Relaxed surfaces of Sc7Zr11B34HgBi (P3m1)

Miller indices refer to the conventional cell with roughly a = 3.2 Å, c = 68.1 Å. A slab's termination, or an adsorbate's site, needn't be the most stable one. Unless it was free, the lattice is the bulk crystal's, which may come from another functional.

A (10-11) slab (136 B, 4 Bi, 4 Hg, 28 Sc and 44 Zr atoms), relaxed in r2SCAN with the first 108 atoms held:
216
Lattice="3.1691 0 0 1.5845 68.1402 0 0 0 28.8794" pbc="T T F"
B 1.585 21.777 11.727
B 3.169 46.565 11.811
Sc 3.169 2.354 11.86
B 1.585 25.289 11.869
Zr 3.169 5.804 11.999
B 1.585 28.852 12.012
B 3.169 50.118 11.954
Zr 3.169 9.341 12.141
B 3.169 53.626 12.095
B 1.585 32.364 12.154
B 3.169 57.175 12.239
Sc 3.169 12.883 12.284
B 1.585 35.914 12.297
Zr 3.169 16.424 12.427
B 1.585 39.468 12.44
B 3.169 60.739 12.382
Hg 3.169 64.802 12.546
Zr 3.169 19.953 12.569
B 1.585 42.976 12.582
Sc 3.169 23.502 12.712
B 1.585 46.528 12.725
Bi 3.169 67.881 12.67
B 1.585 3.98 12.841
Zr 3.169 27.033 12.855
B 1.585 50.081 12.868
B 1.585 7.541 12.985
Sc 3.169 30.565 12.997
B 1.585 53.589 13.01
B 1.585 11.09 13.128
Zr 3.169 34.115 13.14
B 1.585 57.139 13.153
B 1.585 14.599 13.269
Zr 3.169 37.642 13.282
B 1.585 60.711 13.297
B 1.585 18.153 13.412
Sc 3.169 41.184 13.425
B 1.585 21.703 13.555
Zr 3.169 44.728 13.568
B 1.585 25.215 13.697
Zr 3.169 48.255 13.71
B 3.169 3.928 13.754
B 1.585 28.778 13.841
B 3.169 7.502 13.898
Sc 3.169 51.796 13.853
B 3.169 11.052 14.042
B 1.585 32.29 13.982
Zr 3.169 55.338 13.996
B 1.585 35.841 14.125
Zr 3.169 58.873 14.138
B 3.169 14.562 14.183
B 3.169 18.116 14.326
B 1.585 39.395 14.269
Sc 3.169 62.318 14.277
B 1.585 42.903 14.41
B 3.169 21.667 14.469
Sc 1.585 2.244 14.602
B 3.169 25.178 14.611
B 1.585 46.454 14.553
Zr 1.585 5.694 14.741
B 1.585 50.008 14.696
B 3.169 28.741 14.755
B 1.585 53.516 14.838
Zr 1.585 9.23 14.884
B 3.169 32.253 14.896
Sc 1.585 12.773 15.027
B 3.169 35.804 15.039
B 1.585 57.064 14.981
B 1.585 60.628 15.124
Zr 1.585 16.313 15.169
B 3.169 39.357 15.183
Zr 1.585 19.843 15.312
B 3.169 42.866 15.324
Hg 1.585 64.692 15.288
Bi 1.585 67.771 15.412
Sc 1.585 23.391 15.455
B 3.169 46.417 15.467
B 3.169 3.869 15.583
Zr 1.585 26.922 15.597
B 3.169 49.97 15.61
B 3.169 7.431 15.727
Sc 1.585 30.455 15.739
B 3.169 53.479 15.752
B 3.169 10.98 15.87
Zr 1.585 34.004 15.882
B 3.169 57.028 15.895
B 3.169 14.488 16.011
Zr 1.585 37.532 16.025
B 3.169 60.6 16.039
B 3.169 18.042 16.155
Sc 1.585 41.074 16.167
B 3.169 21.593 16.298
Zr 1.585 44.618 16.31
B 3.169 25.105 16.439
B 1.585 3.818 16.497
Zr 1.585 48.145 16.452
B 1.585 7.391 16.641
B 3.169 28.668 16.583
Sc 1.585 51.685 16.595
B 3.169 32.18 16.724
Zr 1.585 55.228 16.738
B 1.585 10.942 16.784
B 1.585 14.451 16.925
B 3.169 35.73 16.868
Zr 1.585 58.762 16.88
B 3.169 39.284 17.011
Sc 1.585 62.207 17.019
B 1.585 18.006 17.069
B 3.169 42.792 17.152
B 1.585 7.668 7.817
B 1.585 11.373 8.029
B 3.169 7.627 8.311
B 3.169 11.352 8.512
B 1.585 21.91 8.466
B 1.585 28.983 8.749
B 3.169 21.883 8.939
B 3.169 28.963 9.219
B 1.585 39.605 9.177
Zr 1.585 5.762 9.277
Zr 1.585 9.438 9.383
Sc 1.585 13.1 9.607
B 1.585 50.217 9.594
B 3.169 39.578 9.652
Zr 1.585 16.527 9.779
Zr 1.585 20.014 9.863
Sc 1.585 23.664 10.023
B 1.585 60.82 10.012
B 3.169 50.189 10.072
B 3.169 4.189 10.213
B 3.169 7.586 10.209
Zr 1.585 27.103 10.164
Sc 1.585 30.737 10.306
B 3.169 11.238 10.391
Zr 1.585 34.208 10.494
B 3.169 60.792 10.504
B 3.169 14.757 10.577
Zr 1.585 37.712 10.575
B 3.169 18.224 10.694
Sc 1.585 41.358 10.731
B 3.169 21.819 10.819
Zr 1.585 44.826 10.923
B 1.585 4.048 11.001
B 3.169 25.325 11.004
Zr 1.585 48.332 11.001
B 1.585 7.568 11.119
B 3.169 28.9 11.109
Sc 1.585 51.964 11.153
B 1.585 11.188 11.293
B 3.169 32.437 11.28
Zr 1.585 55.429 11.35
B 3.169 35.917 11.405
Zr 1.585 58.948 11.424
B 1.585 14.708 11.459
B 3.169 39.512 11.532
Sc 1.585 62.483 11.547
B 1.585 18.207 11.583
B 3.169 43.049 11.706
B 1.585 21.558 17.156
B 1.585 25.057 17.343
B 3.169 46.371 17.318
Sc 3.169 2.065 17.356
B 1.585 28.626 17.441
B 3.169 49.895 17.402
Zr 3.169 5.549 17.474
Zr 3.169 9.123 17.531
B 1.585 32.108 17.63
B 3.169 53.387 17.584
Sc 3.169 12.581 17.714
B 3.169 56.98 17.749
B 1.585 35.725 17.785
Zr 3.169 16.218 17.927
B 1.585 39.25 17.866
B 3.169 60.536 17.875
Zr 3.169 19.79 18.004
Sc 3.169 23.223 18.142
B 1.585 42.726 18.059
Hg 3.169 64.587 18.07
B 1.585 46.347 18.223
B 1.585 3.749 18.305
Zr 3.169 26.853 18.288
B 1.585 49.863 18.276
Sc 3.169 30.259 18.418
B 1.585 53.334 18.486
Zr 3.169 33.906 18.636
Bi 3.169 67.681 18.62
Zr 3.169 37.481 18.719
B 1.585 56.961 18.655
B 1.585 14.315 18.809
Sc 3.169 40.882 18.846
B 1.585 60.538 18.756
B 1.585 18.005 18.976
B 3.169 3.623 19.092
Zr 3.169 44.526 19.067
Zr 3.169 48.106 19.146
B 1.585 24.995 19.233
B 3.169 14.303 19.299
Sc 3.169 51.488 19.265
B 3.169 17.971 19.482
B 1.585 31.994 19.516
Zr 3.169 55.131 19.497
Zr 3.169 58.717 19.585
B 3.169 24.975 19.702
B 1.585 35.695 19.688
Sc 3.169 62.116 19.763
B 1.585 42.614 19.945
B 3.169 31.983 20.005
B 1.585 46.319 20.123
B 3.169 35.66 20.192
Sc 1.585 2.398 20.314
B 3.169 42.605 20.435
B 1.585 53.218 20.374
B 3.169 46.282 20.625
B 1.585 56.928 20.552
B 3.169 53.206 20.863
Hg 1.585 64.521 20.993
B 3.169 56.89 21.054
Bi 0 -0.007 21.69

A (10-17) slab (136 B, 4 Bi, 4 Hg, 28 Sc and 44 Zr atoms), relaxed in r2SCAN with the first 130 atoms held:
216
Lattice="3.1691 0 0 1.5845 70.7434 0 0 0 29.7837" pbc="T T F"
B 3.169 49.807 11.73
B 1.585 13.013 11.804
B 1.585 53.474 11.814
Sc 3.169 36.9 11.89
Sc 1.585 67.262 11.902
B 1.585 20.312 11.962
Sc 1.585 7.405 12.123
B 3.169 23.993 12.05
Sc 1.585 47.867 12.133
Bi 3.169 64.532 12.083
B 3.169 31.292 12.209
B 1.585 34.964 12.294
B 1.585 1.796 12.441
Sc 3.169 18.378 12.367
Sc 3.169 58.747 12.351
B 3.169 5.465 12.526
B 1.585 42.26 12.452
B 3.169 45.932 12.537
Zr 1.585 29.346 12.61
B 3.169 12.765 12.684
B 3.169 53.226 12.695
B 1.585 16.433 12.769
B 1.585 56.907 12.783
Zr 1.585 70.584 12.84
B 1.585 23.744 12.931
Zr 3.169 40.314 12.853
B 3.169 27.375 13.005
Zr 1.585 10.815 13.085
Zr 1.585 51.279 13.096
B 3.169 34.715 13.175
B 1.585 38.343 13.248
B 3.169 68.614 13.235
Zr 3.169 21.779 13.327
B 1.585 5.216 13.406
B 1.585 45.683 13.418
B 3.169 8.844 13.479
B 3.169 49.31 13.491
B 3.169 16.185 13.649
Zr 1.585 32.744 13.569
B 1.585 19.816 13.723
B 3.169 56.667 13.666
Zr 3.169 3.248 13.801
Zr 3.169 43.711 13.812
B 1.585 27.127 13.885
Hg 1.585 60.82 13.887
Zr 1.585 14.215 14.044
B 3.169 30.796 13.97
B 3.169 38.094 14.128
Zr 1.585 54.683 14.056
B 1.585 68.352 14.111
B 1.585 1.301 14.203
B 1.585 41.764 14.213
Sc 3.169 25.182 14.287
B 1.585 8.596 14.36
B 3.169 12.268 14.445
B 1.585 49.062 14.371
Sc 1.585 36.155 14.532
B 3.169 52.728 14.455
Sc 3.169 66.516 14.544
B 3.169 19.567 14.604
B 1.585 23.247 14.692
Bi 1.585 63.786 14.724
Sc 3.169 6.66 14.764
Sc 3.169 47.122 14.774
B 1.585 30.547 14.85
B 3.169 34.218 14.936
Sc 1.585 17.633 15.008
Sc 1.585 58.002 14.993
B 3.169 1.05 15.082
B 3.169 41.515 15.093
B 1.585 4.72 15.167
B 1.585 45.186 15.179
B 1.585 12.019 15.326
Zr 3.169 28.6 15.252
B 1.585 52.481 15.336
B 3.169 15.687 15.41
B 3.169 56.162 15.424
Zr 1.585 39.569 15.495
Zr 3.169 69.839 15.481
B 3.169 22.999 15.572
B 1.585 26.63 15.646
Zr 3.169 10.07 15.726
Zr 3.169 50.534 15.737
B 1.585 33.97 15.816
B 3.169 37.597 15.889
B 1.585 67.869 15.876
B 3.169 4.47 16.047
Zr 1.585 21.034 15.968
B 1.585 8.099 16.121
B 3.169 44.937 16.059
B 1.585 48.565 16.132
Zr 3.169 31.998 16.21
B 1.585 15.439 16.291
B 1.585 55.922 16.307
Zr 1.585 2.502 16.442
B 3.169 19.07 16.365
B 3.169 26.381 16.527
Zr 1.585 42.966 16.453
Hg 3.169 60.075 16.528
B 1.585 30.05 16.611
Zr 3.169 13.47 16.685
Zr 3.169 53.938 16.698
B 3.169 0.556 16.844
B 1.585 37.349 16.77
B 3.169 67.606 16.752
Sc 1.585 24.436 16.928
B 3.169 41.018 16.854
B 3.169 7.851 17.001
B 3.169 48.317 17.013
B 1.585 11.522 17.087
B 1.585 51.983 17.097
B 1.585 18.822 17.245
Sc 3.169 35.41 17.173
Sc 1.585 65.771 17.185
B 3.169 22.502 17.333
Sc 1.585 5.915 17.405
Sc 1.585 46.376 17.416
Bi 3.169 63.041 17.365
B 3.169 29.802 17.492
Sc 3.169 16.887 17.65
B 1.585 33.473 17.577
Sc 3.169 57.256 17.634
B 1.585 0.305 17.724
B 1.585 40.77 17.735
B 3.169 3.974 17.808
B 3.169 44.441 17.82
Zr 1.585 27.855 17.893
B 3.169 11.274 17.967
B 3.169 51.735 17.977
B 1.585 14.942 18.051
B 1.585 58.22 7.837
B 3.169 58.089 8.295
Zr 1.585 56.041 8.783
B 3.169 54.265 9.309
Sc 3.169 48.535 9.543
Sc 1.585 59.51 9.71
Sc 1.585 19.013 9.771
B 1.585 24.624 9.781
B 3.169 35.542 9.985
B 1.585 53.941 10.02
B 1.585 46.791 10.054
B 3.169 57.621 10.134
B 1.585 6.045 10.221
B 3.169 24.49 10.228
B 3.169 17.281 10.291
B 1.585 35.425 10.444
Zr 3.169 52.029 10.474
B 3.169 5.929 10.674
Zr 1.585 22.455 10.712
B 3.169 46.432 10.755
Zr 3.169 33.357 10.932
B 1.585 50.041 10.885
B 1.585 69.279 10.909
B 1.585 16.921 10.992
B 1.585 57.376 11.007
Hg 3.169 61.66 11.013
B 3.169 20.519 11.115
Zr 1.585 3.852 11.163
Zr 1.585 44.426 11.17
Zr 3.169 14.898 11.389
B 3.169 69.14 11.393
B 1.585 31.596 11.457
Zr 3.169 55.432 11.455
B 3.169 2.111 11.683
Sc 1.585 25.974 11.704
B 3.169 42.629 11.685
Zr 3.169 38.814 18.094
Zr 1.585 69.084 18.074
B 1.585 22.283 18.165
Zr 1.585 9.315 18.326
B 3.169 25.908 18.309
B 3.169 33.221 18.408
Zr 1.585 49.949 18.389
B 1.585 36.872 18.545
B 3.169 67.16 18.543
B 1.585 3.714 18.64
Zr 3.169 20.38 18.571
B 1.585 44.055 18.573
B 3.169 7.375 18.776
B 3.169 14.559 18.805
Zr 1.585 31.239 18.816
B 3.169 47.893 18.87
Zr 3.169 1.726 19.053
B 1.585 18.389 19.094
Zr 3.169 42.289 19.091
B 1.585 25.654 19.178
Zr 1.585 12.795 19.324
B 3.169 29.337 19.306
B 1.585 47.764 19.33
B 3.169 36.62 19.408
Hg 1.585 59.352 19.355
B 1.585 66.867 19.372
Sc 3.169 23.667 19.51
B 1.585 40.303 19.532
B 3.169 70.548 19.542
B 1.585 7.123 19.639
B 3.169 18.263 19.56
B 3.169 10.806 19.764
Sc 1.585 34.617 19.751
Sc 3.169 65.05 19.921
Sc 3.169 5.118 19.982
B 1.585 29.006 20.025
B 3.169 39.963 20.243
B 1.585 70.177 20.246
B 1.585 10.466 20.476
Zr 3.169 27.234 20.538
Bi 1.585 62.43 20.62
Zr 3.169 68.42 20.686
Zr 1.585 38.205 20.761
Zr 3.169 8.705 20.993
B 1.585 25.15 21.002
B 3.169 36.12 21.234
B 3.169 25.017 21.444
B 1.585 6.621 21.466
B 1.585 35.992 21.674
B 3.169 6.492 21.905

A (01-15) slab (136 B, 4 Bi, 4 Hg, 28 Sc and 44 Zr atoms), relaxed in r2SCAN with the first 120 atoms held:
216
Lattice="3.1691 0 0 -1.5845 69.454 0 0 0 29.4217" pbc="T T F"
Zr 1.585 16.872 11.744
Sc 0 2.527 11.835
B 1.585 25.895 11.792
B 0 11.494 11.895
B 1.585 62.084 11.964
B 0 47.636 12.076
Zr 0 56.677 12.12
B 1.585 33.198 12.186
Sc 1.585 42.249 12.229
B 0 18.785 12.291
Zr 0 27.823 12.336
B 1.585 51.303 12.27
B 1.585 4.338 12.404
Sc 1.585 13.399 12.444
B 0 36.862 12.381
B 1.585 22.45 12.486
B 0 8.01 12.597
B 1.585 58.587 12.668
B 0 44.152 12.778
Sc 0 53.202 12.821
B 1.585 29.752 12.881
Zr 1.585 38.774 12.929
B 0 62.274 12.859
B 0 15.299 12.994
Sc 0 24.359 13.035
B 1.585 47.816 12.973
Zr 1.585 9.923 13.144
B 0 33.378 13.083
Bi 1.585 0.18 13.242
B 1.585 18.966 13.188
B 0 4.504 13.303
B 1.585 55.106 13.37
Sc 1.585 64.067 13.43
B 0 40.71 13.472
Zr 0 49.728 13.521
B 1.585 26.257 13.585
Zr 1.585 35.313 13.626
B 0 58.769 13.565
B 0 11.856 13.688
Zr 0 20.877 13.736
B 1.585 44.332 13.675
Zr 1.585 6.453 13.844
B 0 29.933 13.778
B 1.585 15.479 13.891
Hg 0 66.613 13.851
B 1.585 51.664 14.064
Zr 1.585 60.687 14.112
B 0 37.224 14.175
Zr 0 46.268 14.218
B 1.585 22.811 14.28
Sc 1.585 31.831 14.328
B 0 55.287 14.267
B 0 8.375 14.39
Zr 0 17.414 14.434
B 1.585 40.89 14.369
Sc 1.585 3.069 14.526
B 0 26.437 14.482
B 1.585 12.036 14.585
B 0 62.627 14.654
B 1.585 48.178 14.766
Zr 1.585 57.22 14.811
B 0 33.74 14.877
Sc 0 42.791 14.919
B 1.585 19.328 14.982
Zr 1.585 28.365 15.027
B 0 51.845 14.961
B 0 4.88 15.094
Sc 0 13.941 15.134
B 1.585 37.404 15.071
B 0 22.992 15.176
B 1.585 8.553 15.287
B 0 59.13 15.359
B 1.585 44.694 15.469
Sc 1.585 53.744 15.511
B 1.585 62.816 15.549
B 0 30.294 15.571
Zr 0 39.316 15.619
B 1.585 15.841 15.685
Sc 1.585 24.901 15.725
B 0 48.359 15.663
Zr 0 10.465 15.835
B 1.585 33.92 15.774
Bi 0 0.722 15.932
B 0 19.509 15.879
B 1.585 5.047 15.994
B 0 55.648 16.06
Sc 0 64.609 16.121
B 1.585 41.252 16.162
Zr 1.585 50.27 16.211
B 0 26.799 16.276
Zr 0 35.855 16.317
B 1.585 59.311 16.255
B 1.585 12.399 16.378
Zr 1.585 21.419 16.427
B 0 44.874 16.365
Zr 0 6.996 16.534
B 1.585 30.475 16.468
Hg 1.585 67.155 16.541
B 0 16.022 16.581
B 0 52.207 16.754
Zr 0 61.229 16.802
B 1.585 37.766 16.865
Zr 1.585 46.81 16.909
B 0 23.353 16.97
Sc 0 32.373 17.019
B 1.585 55.829 16.957
B 1.585 8.917 17.08
Zr 1.585 17.957 17.125
B 0 41.433 17.059
Sc 0 3.611 17.216
B 1.585 26.979 17.172
B 0 12.578 17.275
B 1.585 63.169 17.344
B 0 48.72 17.457
Zr 0 57.762 17.501
B 1.585 34.282 17.567
Sc 1.585 43.333 17.609
B 0 19.87 17.672
Zr 0 28.907 17.717
B 1.585 52.387 17.651
B 1.585 28.755 7.883
B 0 28.846 8.341
Zr 1.585 34.264 8.338
B 0 39.769 8.459
B 0 10.945 8.655
B 0 35.962 8.905
B 1.585 39.845 8.921
Zr 0 45.23 8.934
Sc 1.585 30.834 8.981
B 1.585 11.051 9.132
Zr 0 16.382 9.117
B 1.585 50.727 9.052
B 0 7.379 9.32
B 1.585 21.86 9.261
B 0 32.71 9.542
B 1.585 46.922 9.496
B 0 50.803 9.516
Zr 1.585 56.221 9.497
Sc 0 41.826 9.586
B 1.585 18.089 9.67
B 0 21.938 9.73
Zr 1.585 27.26 9.701
B 1.585 36.25 9.666
B 1.585 7.487 9.828
Sc 0 12.993 9.789
B 0 3.874 10.033
B 1.585 43.671 10.144
B 0 57.936 10.058
B 0 29.228 10.195
Zr 0 38.164 10.214
Sc 1.585 52.788 10.171
B 1.585 14.823 10.344
B 0 47.216 10.257
Zr 0 9.429 10.449
B 0 18.375 10.442
Sc 1.585 23.906 10.394
B 1.585 32.871 10.403
B 1.585 3.953 10.536
B 0 54.624 10.716
B 1.585 40.188 10.781
Zr 1.585 49.125 10.806
B 1.585 58.249 10.812
B 0 25.732 10.946
B 1.585 11.378 10.998
Zr 1.585 20.271 11.02
Zr 0 34.754 11.002
B 0 43.84 11.002
B 1.585 29.387 11.083
Zr 0 5.914 11.152
B 0 14.991 11.206
B 0 51.142 11.377
Zr 0 60.202 11.419
B 1.585 36.662 11.492
B 0 22.284 11.593
Sc 0 31.285 11.627
Zr 1.585 45.719 11.596
B 1.585 54.803 11.577
B 1.585 7.848 11.698
B 0 40.356 11.668
B 0 38.077 17.664
B 1.585 5.461 17.802
Sc 1.585 14.391 17.788
B 1.585 23.482 17.837
B 0 9.096 17.954
B 0 34.384 18.102
B 1.585 59.715 18.113
Zr 1.585 39.789 18.226
Sc 0 54.186 18.174
B 0 63.366 18.243
B 0 45.248 18.251
B 1.585 49.026 18.256
Zr 1.585 10.986 18.444
B 0 16.349 18.446
Sc 0 25.352 18.391
B 1.585 20.167 18.469
B 0 5.623 18.669
B 1.585 45.349 18.736
Zr 0 50.732 18.817
B 1.585 56.151 18.822
Sc 1.585 65.214 18.772
B 1.585 16.43 18.92
B 0 60.016 18.875
Bi 1.585 1.368 18.992
Zr 0 21.877 19.034
B 1.585 27.325 19.043
Zr 1.585 7.574 19.144
B 0 56.229 19.296
Hg 0 67.712 19.394
B 0 27.407 19.512
Zr 1.585 61.766 19.5
Sc 1.585 4.323 20.032
B 0 63.757 20.02
B 1.585 64.044 20.769
Sc 0 65.457 21.683
Bi 0 2.419 21.957
Hg 1.585 68.068 22.281

A (10-11) slab (136 B, 4 Bi, 4 Hg, 28 Sc and 44 Zr atoms), relaxed in r2SCAN with the first 106 atoms held:
216
Lattice="3.1691 0 0 1.5845 68.1402 0 0 0 28.7363" pbc="T T F"
Sc 3.169 2.354 11.717
B 1.585 25.289 11.726
B 3.169 50.118 11.811
Zr 3.169 5.804 11.856
B 1.585 28.852 11.869
Zr 3.169 9.341 11.998
B 1.585 32.364 12.011
B 3.169 53.626 11.952
Sc 3.169 12.883 12.141
B 3.169 57.175 12.095
B 1.585 35.914 12.154
B 3.169 60.739 12.239
Zr 3.169 16.424 12.284
B 1.585 39.468 12.297
Zr 3.169 19.953 12.426
B 1.585 42.976 12.439
Hg 3.169 64.802 12.403
Bi 3.169 67.881 12.527
Sc 3.169 23.502 12.569
B 1.585 46.528 12.582
B 1.585 3.98 12.698
Zr 3.169 27.033 12.712
B 1.585 50.081 12.725
B 1.585 7.541 12.841
Sc 3.169 30.565 12.854
B 1.585 53.589 12.866
B 1.585 11.09 12.985
Zr 3.169 34.115 12.997
B 1.585 57.139 13.01
B 1.585 14.599 13.126
Zr 3.169 37.642 13.139
B 1.585 60.711 13.154
B 1.585 18.153 13.269
Sc 3.169 41.184 13.282
B 1.585 21.703 13.412
Zr 3.169 44.728 13.425
B 3.169 3.928 13.611
B 1.585 25.215 13.554
Zr 3.169 48.255 13.567
B 1.585 28.778 13.698
Sc 3.169 51.796 13.71
B 3.169 7.502 13.755
B 1.585 32.29 13.839
B 3.169 11.052 13.899
Zr 3.169 55.338 13.853
B 3.169 14.562 14.04
B 1.585 35.841 13.982
Zr 3.169 58.873 13.995
B 1.585 39.395 14.125
Sc 3.169 62.318 14.134
B 3.169 18.116 14.183
B 3.169 21.667 14.326
B 1.585 42.903 14.267
B 1.585 46.454 14.41
Sc 1.585 2.244 14.459
B 3.169 25.178 14.468
Zr 1.585 5.694 14.598
B 3.169 28.741 14.612
B 1.585 50.008 14.553
Zr 1.585 9.23 14.741
B 1.585 53.516 14.695
B 3.169 32.253 14.753
B 1.585 57.064 14.838
Sc 1.585 12.773 14.883
B 3.169 35.804 14.896
Zr 1.585 16.313 15.026
B 3.169 39.357 15.04
B 1.585 60.628 14.981
Hg 1.585 64.692 15.145
Zr 1.585 19.843 15.168
B 3.169 42.866 15.181
Sc 1.585 23.391 15.312
B 3.169 46.417 15.324
Bi 1.585 67.771 15.269
B 3.169 3.869 15.44
Zr 1.585 26.922 15.454
B 3.169 49.97 15.467
B 3.169 7.431 15.584
Sc 1.585 30.455 15.596
B 3.169 53.479 15.609
B 3.169 10.98 15.727
Zr 1.585 34.004 15.739
B 3.169 57.028 15.752
B 3.169 14.488 15.868
Zr 1.585 37.532 15.882
B 3.169 60.6 15.896
B 3.169 18.042 16.011
Sc 1.585 41.074 16.024
B 3.169 21.593 16.155
Zr 1.585 44.618 16.167
B 3.169 25.105 16.296
Zr 1.585 48.145 16.309
B 1.585 3.818 16.354
B 3.169 28.668 16.44
B 1.585 7.391 16.498
Sc 1.585 51.685 16.452
B 1.585 10.942 16.641
B 3.169 32.18 16.581
Zr 1.585 55.228 16.595
B 3.169 35.73 16.724
Zr 1.585 58.762 16.737
B 1.585 14.451 16.782
B 1.585 18.006 16.926
B 3.169 39.284 16.868
Sc 1.585 62.207 16.876
B 3.169 42.792 17.009
B 1.585 11.299 7.89
B 3.169 11.27 8.344
B 1.585 21.907 8.319
B 1.585 28.982 8.606
B 3.169 21.88 8.791
B 1.585 39.604 9.034
B 3.169 28.963 9.076
Zr 1.585 9.339 9.279
Sc 1.585 13.06 9.451
B 3.169 39.577 9.508
B 1.585 50.209 9.455
Zr 1.585 16.516 9.635
Zr 1.585 20.011 9.716
Sc 1.585 23.662 9.878
B 3.169 50.181 9.93
B 1.585 60.821 9.87
Zr 1.585 27.103 10.021
B 3.169 7.754 10.185
B 3.169 11.192 10.235
Sc 1.585 30.737 10.163
B 3.169 4.085 10.281
B 3.169 14.742 10.427
Zr 1.585 34.208 10.351
Zr 1.585 37.712 10.432
B 3.169 60.792 10.361
B 3.169 18.22 10.549
Sc 1.585 41.356 10.588
B 3.169 21.816 10.671
B 1.585 4.063 10.785
Zr 1.585 44.821 10.78
B 3.169 25.325 10.86
Zr 1.585 48.321 10.86
B 1.585 7.623 10.985
B 3.169 28.9 10.966
Sc 1.585 51.961 11.009
B 1.585 11.148 11.138
B 3.169 32.436 11.137
Zr 1.585 55.429 11.207
B 1.585 14.698 11.31
B 3.169 35.917 11.262
Zr 1.585 58.949 11.281
B 1.585 18.204 11.438
B 3.169 39.511 11.389
Sc 1.585 62.483 11.404
B 1.585 21.768 11.573
B 3.169 43.045 11.563
B 3.169 46.529 11.69
B 1.585 21.558 17.013
B 1.585 25.057 17.199
B 3.169 46.37 17.175
Sc 3.169 2.117 17.266
Zr 3.169 5.57 17.298
B 1.585 28.626 17.298
B 3.169 49.895 17.259
B 3.169 53.387 17.441
Zr 3.169 9.086 17.459
B 1.585 32.108 17.487
Sc 3.169 12.57 17.57
B 1.585 35.725 17.641
B 3.169 56.98 17.606
B 1.585 39.25 17.723
B 3.169 60.538 17.733
Zr 3.169 16.218 17.782
Zr 3.169 19.791 17.862
B 1.585 42.726 17.916
Hg 3.169 64.575 17.925
Sc 3.169 23.223 17.999
Zr 3.169 26.853 18.145
B 1.585 46.347 18.08
B 1.585 49.864 18.133
B 1.585 3.817 18.212
Sc 3.169 30.259 18.275
B 1.585 53.335 18.343
B 1.585 7.338 18.375
Bi 3.169 67.666 18.395
Zr 3.169 33.906 18.492
B 1.585 56.962 18.512
Zr 3.169 37.481 18.576
B 1.585 60.542 18.615
B 1.585 14.313 18.667
Sc 3.169 40.882 18.703
B 1.585 18.003 18.834
Zr 3.169 44.527 18.924
Zr 3.169 48.106 19.003
B 3.169 3.74 19.09
B 3.169 7.149 19.148
B 1.585 24.996 19.09
Sc 3.169 51.488 19.122
B 3.169 14.299 19.156
B 3.169 17.972 19.339
B 1.585 31.994 19.374
Zr 3.169 55.131 19.354
Zr 3.169 58.718 19.442
B 1.585 35.695 19.546
B 3.169 24.975 19.56
Sc 3.169 62.121 19.627
B 1.585 42.614 19.802
B 3.169 31.983 19.862
Zr 1.585 5.559 19.998
B 3.169 35.66 20.049
B 1.585 46.319 19.98
Sc 1.585 2.172 20.122
B 1.585 53.218 20.231
B 3.169 42.605 20.292
B 1.585 56.929 20.409
B 3.169 46.282 20.482
B 3.169 53.206 20.72
B 3.169 56.891 20.911
Hg 1.585 64.556 20.855
Bi 1.585 67.956 21.521
